Relaxed structures: R-3m B6P(10-11) on P21/m HfS3(001)

3 cells of B6P(10-11) on 4 of HfS3(001), with [1-10-1] along [100]; the film is strained by −1.7% and −3.3% in the plane and +0.9% along its normal. The learned potential PET-MAD placed the film on the substrate, for up to three pairs of terminations. DFT then relaxed up to 6 Å on each side of the interface, with the rest of the substrate held and the rest of the film rigid, and the same atoms of each slab alone.

The interface (144 B, 24 Hf, 24 P and 72 S atoms), relaxed in r2SCAN+rVV10:
264
Lattice="0 5.0957 0 -14.3635 0 0 0 0 57.6" pbc="T T F"
S -13.471 1.917 7.002
S -9.88 1.917 7.002
S -6.289 1.917 7.002
S -2.698 1.917 7.002
S -13.464 4.937 6.992
S -9.873 4.937 6.992
S -6.282 4.937 6.992
S -2.691 4.937 6.992
Hf -11.672 0.877 8.551
Hf -8.081 0.877 8.551
Hf -4.49 0.877 8.551
Hf -0.899 0.877 8.551
S -11.671 3.425 9.452
S -8.081 3.425 9.452
S -4.49 3.425 9.452
S -0.899 3.425 9.452
S -13.467 0.874 10.399
S -9.876 0.874 10.399
S -6.285 0.874 10.399
S -2.694 0.874 10.399
Hf -13.466 3.424 11.296
Hf -9.875 3.424 11.296
Hf -6.284 3.424 11.296
Hf -2.693 3.424 11.296
S -11.67 2.38 12.842
S -8.079 2.38 12.842
S -4.489 2.38 12.842
S -0.898 2.38 12.842
S -11.67 4.452 12.857
S -8.079 4.452 12.857
S -4.489 4.452 12.857
S -0.898 4.452 12.857
S -13.466 1.025 15.899
S -9.875 1.025 15.899
S -6.284 1.025 15.899
S -2.693 1.025 15.899
S -13.466 3.098 15.915
S -9.875 3.098 15.915
S -6.284 3.098 15.915
S -2.693 3.098 15.915
Hf -11.67 2.054 17.46
Hf -8.079 2.054 17.46
Hf -4.489 2.054 17.46
Hf -0.898 2.054 17.46
S -11.67 4.603 18.362
S -8.079 4.603 18.362
S -4.489 4.603 18.362
S -0.898 4.603 18.362
S -13.466 2.053 19.313
S -9.875 2.053 19.313
S -6.284 2.053 19.313
S -2.693 2.053 19.313
Hf -13.466 4.602 20.215
Hf -9.875 4.602 20.215
Hf -6.284 4.602 20.215
Hf -2.693 4.602 20.215
S -11.67 0.535 21.776
S -8.079 0.535 21.776
S -4.489 0.535 21.776
S -0.898 0.535 21.776
S -11.67 3.558 21.76
S -8.079 3.558 21.76
S -4.489 3.558 21.76
S -0.898 3.558 21.76
S -13.466 2.203 24.818
S -9.875 2.203 24.818
S -6.284 2.203 24.818
S -2.693 2.203 24.818
S -13.466 4.276 24.833
S -9.875 4.276 24.833
S -6.284 4.276 24.833
S -2.693 4.276 24.833
Hf -11.67 3.232 26.379
Hf -8.079 3.232 26.379
Hf -4.489 3.232 26.379
Hf -0.898 3.232 26.379
S -8.137 0.712 27.207
S -11.678 0.686 27.254
S -0.951 0.678 27.277
S -4.482 0.701 27.352
S -13.449 3.155 28.221
S -9.889 3.29 28.255
S -6.279 3.278 28.26
S -2.677 3.264 28.282
Hf -13.455 0.517 29.066
Hf -9.893 0.837 29.132
Hf -6.464 0.78 29.091
Hf -2.611 0.807 29.187
S -8.237 4.966 30.521
S -4.586 4.856 30.55
S -1.151 4.554 30.744
S -11.727 4.969 30.7
S -0.059 1.776 30.844
S -6.691 2.326 31.186
S -3.073 2.297 31.395
S -10.124 2.374 31.431
P -4.07 0.705 32.324
P -13.374 2.767 32.312
P -8.931 3.874 32.327
B -11.74 0.01 32.67
B -1.263 4.62 32.72
B -10.688 1.425 32.926
B -7.013 1.595 32.882
B -6.033 2.965 32.918
B -2.251 3.162 32.856
B -12.395 1.48 33.33
B -2.861 4.747 33.342
B -0.549 3.173 33.36
B -10.132 4.938 33.355
B -5.387 1.47 33.455
B -7.655 3.092 33.487
B -12.895 5.084 34.117
B -6.605 0.538 34.239
B -1.633 0.58 34.223
B -1.778 2.237 34.236
B -3.309 3.314 34.248
B -11.377 4.001 34.155
B -0.164 4.67 34.205
B -8.115 1.62 34.261
B -11.184 2.331 34.324
B -4.925 2.934 34.3
B -6.416 3.991 34.307
B -9.72 1.258 34.355
B -12.439 1.396 35.09
B -0.582 3.2 35.098
B -2.844 4.773 35.105
B -10.194 4.886 35.117
B -5.385 1.468 35.162
B -7.638 3.076 35.182
B -7.042 1.517 35.629
B -2.234 3.228 35.61
B -11.86 4.938 35.555
B -10.833 1.278 35.803
B -6.023 2.96 35.813
B -1.233 4.675 35.767
P -4.045 0.654 36.198
P -13.642 2.361 36.179
P -8.876 4.064 36.2
P -7.708 0.589 37.122
P -2.903 2.303 37.111
P -12.491 3.998 37.085
B -10.537 1.671 37.474
B -5.749 3.37 37.474
B -0.961 5.069 37.474
B -14.306 1.415 37.685
B -9.518 3.114 37.685
B -4.731 4.812 37.685
B -1.589 1.449 38.156
B -8.932 1.573 38.158
B -11.165 3.147 38.156
B -4.144 3.272 38.158
B -6.377 4.846 38.156
B -13.72 4.97 38.158
B -10.153 0.633 38.968
B -11.643 1.691 38.971
B -5.365 2.332 38.968
B -6.855 3.389 38.971
B -0.577 4.03 38.968
B -2.067 5.088 38.971
B -5.178 0.67 39.093
B -13.266 1.31 39.094
B -0.39 2.368 39.093
B -8.478 3.008 39.094
B -9.966 4.067 39.093
B -3.69 4.707 39.094
B -1.609 1.429 39.906
B -8.953 1.549 39.907
B -11.185 3.127 39.906
B -4.165 3.248 39.907
B -6.397 4.826 39.906
B -13.741 4.946 39.907
B -10.599 1.585 40.378
B -5.811 3.284 40.378
B -1.024 4.982 40.378
B -0.006 1.328 40.589
B -9.582 3.027 40.589
B -4.794 4.725 40.589
P -7.622 0.712 40.964
P -2.834 2.41 40.964
P -12.41 4.109 40.964
P -11.258 0.649 41.881
P -6.47 2.348 41.881
P -1.682 4.046 41.881
B -4.51 0.032 42.255
B -14.086 1.731 42.255
B -9.298 3.429 42.255
B -3.492 1.474 42.467
B -13.067 3.173 42.467
B -8.28 4.871 42.467
B -5.139 1.508 42.937
B -12.482 1.632 42.94
B -0.351 3.207 42.937
B -7.694 3.331 42.94
B -9.926 4.905 42.937
B -2.906 5.029 42.94
B -13.702 0.692 43.749
B -8.914 2.391 43.749
B -4.126 4.089 43.749
B -5.617 0.052 43.752
B -0.829 1.75 43.752
B -10.405 3.449 43.752
B -8.727 0.729 43.875
B -2.451 1.369 43.876
B -3.939 2.428 43.875
B -12.027 3.067 43.876
B -13.515 4.126 43.875
B -7.239 4.766 43.876
B -5.158 1.488 44.688
B -12.502 1.608 44.688
B -0.37 3.186 44.688
B -7.714 3.307 44.688
B -9.946 4.885 44.688
B -2.926 5.005 44.688
B -14.149 1.644 45.159
B -9.361 3.343 45.159
B -4.573 5.042 45.159
B -3.555 1.387 45.37
B -13.131 3.086 45.37
B -8.343 4.785 45.37
P -11.171 0.771 45.745
P -6.383 2.47 45.745
P -1.596 4.168 45.745
P -0.443 0.707 46.649
P -10.018 2.406 46.649
P -5.231 4.104 46.649
B -8.053 0.101 47.051
B -3.265 1.8 47.051
B -12.841 3.498 47.051
B -7.046 1.527 47.249
B -2.258 3.226 47.249
B -11.834 4.924 47.249
B -8.708 1.584 47.717
B -1.649 1.674 47.717
B -3.92 3.283 47.717
B -11.225 3.373 47.717
B -13.496 4.981 47.717
B -6.437 5.071 47.717
B -9.133 0.119 48.547
B -2.888 0.781 48.547
B -4.345 1.817 48.547
B -12.464 2.479 48.547
B -13.921 3.516 48.547
B -7.676 4.178 48.547
B -12.328 0.823 48.613
B -5.947 1.389 48.612
B -7.54 2.521 48.613
B -1.159 3.088 48.612
B -2.753 4.22 48.613
B -10.735 4.787 48.612
B -8.776 1.608 49.525
B -1.603 1.619 49.526
B -11.178 3.317 49.526
B -3.988 3.306 49.525
B -13.564 5.005 49.525
B -6.39 5.016 49.526
B -8.01 0.159 49.852
B -3.222 1.858 49.852
B -12.798 3.556 49.852
B -7.015 1.57 49.979
B -2.227 3.269 49.979
B -11.803 4.967 49.979
P -0.722 0.31 50.668
P -10.298 2.008 50.668
P -5.51 3.707 50.668

The strained slab of R-3m B6P(10-11) alone (144 B and 24 P atoms), relaxed in r2SCAN+rVV10:
168
Lattice="0 5.0957 0 -14.3635 0 0 0 0 32" pbc="T T F"
P -4.554 0.019 6.684
P -13.221 2.978 6.756
P -9.378 3.44 6.792
B -5.875 3.224 7.445
B -12.111 4.696 7.44
B -10.533 1.7 7.476
B -2.165 3.343 7.53
B -6.912 1.754 7.561
B -1.316 4.721 7.586
B -12.317 1.544 7.807
B -10.309 4.889 7.782
B -5.329 1.433 7.865
B -7.738 3.149 7.866
B -0.474 3.297 7.875
B -3 4.783 7.87
B -12.969 0.133 8.794
B -6.612 0.583 8.81
B -9.7 1.194 8.847
B -8.092 1.618 8.795
B -1.749 2.291 8.768
B -3.32 3.316 8.81
B -1.727 0.649 8.857
B -11.164 2.346 8.933
B -4.936 2.904 8.879
B -11.425 4.013 8.85
B -6.478 4.014 8.876
B -0.207 4.778 8.9
B -12.415 1.478 9.687
B -5.409 1.478 9.7
B -7.689 3.084 9.689
B -0.569 3.245 9.684
B -2.915 4.795 9.69
B -10.221 4.899 9.678
B -7.058 1.553 10.199
B -2.24 3.257 10.169
B -11.869 5.027 10.199
B -10.821 1.281 10.392
B -6.065 2.972 10.363
B -1.291 4.711 10.356
P -4.098 0.678 10.773
P -13.633 2.416 10.773
P -8.905 4.069 10.75
P -7.739 0.603 11.677
P -2.93 2.321 11.67
P -12.504 4.049 11.683
B -10.561 1.698 12.049
B -5.773 3.396 12.049
B -0.985 5.095 12.049
B -14.331 1.441 12.26
B -9.543 3.14 12.26
B -4.755 4.838 12.26
B -1.614 1.475 12.73
B -8.957 1.599 12.733
B -11.19 3.173 12.73
B -4.169 3.298 12.733
B -6.402 4.872 12.73
B -13.745 4.996 12.733
B -2.092 0.018 13.545
B -10.177 0.659 13.542
B -11.668 1.717 13.545
B -5.389 2.358 13.542
B -6.88 3.416 13.545
B -0.601 4.056 13.542
B -5.202 0.696 13.668
B -13.29 1.336 13.669
B -0.415 2.394 13.668
B -8.502 3.034 13.669
B -9.99 4.093 13.668
B -3.715 4.733 13.669
B -1.634 1.455 14.481
B -8.977 1.575 14.481
B -11.209 3.153 14.481
B -4.189 3.274 14.481
B -6.422 4.852 14.481
B -13.765 4.972 14.481
B -10.624 1.611 14.953
B -5.836 3.31 14.953
B -1.048 5.008 14.953
B -0.031 1.354 15.164
B -9.606 3.053 15.164
B -4.818 4.751 15.164
P -7.647 0.738 15.538
P -2.859 2.437 15.538
P -12.434 4.135 15.538
P -11.283 0.675 16.456
P -6.495 2.374 16.456
P -1.707 4.072 16.456
B -4.534 0.058 16.83
B -14.11 1.757 16.83
B -9.322 3.455 16.83
B -3.516 1.5 17.042
B -13.092 3.199 17.042
B -8.304 4.898 17.042
B -5.163 1.534 17.512
B -12.506 1.659 17.514
B -0.375 3.233 17.512
B -7.718 3.357 17.514
B -9.951 4.931 17.512
B -2.93 5.056 17.514
B -5.641 0.078 18.327
B -13.726 0.718 18.324
B -0.853 1.776 18.327
B -8.938 2.417 18.324
B -10.429 3.475 18.327
B -4.151 4.115 18.324
B -8.752 0.755 18.449
B -3.964 2.454 18.449
B -13.539 4.152 18.449
B -2.476 1.395 18.451
B -12.051 3.094 18.451
B -7.264 4.792 18.451
B -5.183 1.514 19.262
B -12.526 1.634 19.263
B -0.395 3.212 19.262
B -7.739 3.333 19.263
B -9.971 4.911 19.262
B -2.951 5.031 19.263
B -14.173 1.671 19.734
B -9.385 3.369 19.734
B -4.597 5.068 19.734
B -3.58 1.414 19.945
B -13.155 3.112 19.945
B -8.367 4.811 19.945
P -11.196 0.797 20.32
P -6.408 2.496 20.32
P -1.62 4.194 20.32
P -0.467 0.733 21.223
P -10.043 2.432 21.223
P -5.255 4.131 21.223
B -8.077 0.127 21.626
B -3.289 1.826 21.626
B -12.865 3.524 21.626
B -7.07 1.553 21.823
B -2.282 3.252 21.823
B -11.858 4.95 21.823
B -6.462 0.002 22.292
B -8.733 1.61 22.291
B -1.674 1.7 22.292
B -3.945 3.309 22.291
B -11.25 3.399 22.292
B -13.52 5.007 22.291
B -9.158 0.145 23.122
B -2.913 0.807 23.121
B -4.37 1.843 23.122
B -12.488 2.505 23.121
B -13.946 3.542 23.122
B -7.7 4.204 23.121
B -12.353 0.849 23.188
B -5.972 1.416 23.187
B -7.565 2.547 23.188
B -1.184 3.114 23.187
B -2.777 4.246 23.188
B -10.76 4.813 23.187
B -8.8 1.634 24.1
B -1.627 1.645 24.101
B -11.203 3.343 24.101
B -4.013 3.332 24.1
B -13.588 5.031 24.1
B -6.415 5.042 24.101
B -8.034 0.185 24.426
B -3.246 1.884 24.426
B -12.822 3.582 24.426
B -7.04 1.596 24.553
B -2.252 3.295 24.553
B -11.827 4.993 24.553
P -0.747 0.336 25.242
P -10.322 2.034 25.242
P -5.535 3.733 25.242
